Relaxed structures from a DFT study of gaseous NiOI; name: iodooxonickel

They can include metastable forms and fragments. An ion may have rearranged or come apart. Learned potentials proposed many of the starting structures.

The neutral form of NiOI (1 I, 1 Ni and 1 O atoms, quartet), relaxed in ωB97X-D3(BJ):
3
pbc="F F F"
Ni -0.118 0.145 0.174
O -0.876 1.066 1.304
I 0.994 -1.21 -1.478

The cation of NiOI (1 I, 1 Ni and 1 O atoms, charge +1, singlet), relaxed in ωB97X-D3(BJ):
3
pbc="F F F"
Ni 0.215 1.232 -0.369
O -0.494 0.066 0.745
I 0.28 -1.299 -0.377

The anion of NiOI (1 I, 1 Ni and 1 O atoms, charge -1, triplet), relaxed in ωB97X-D3(BJ):
3
pbc="F F F"
Ni -0.129 0.166 0.186
O -0.879 1.141 1.281
I 1.007 -1.307 -1.467
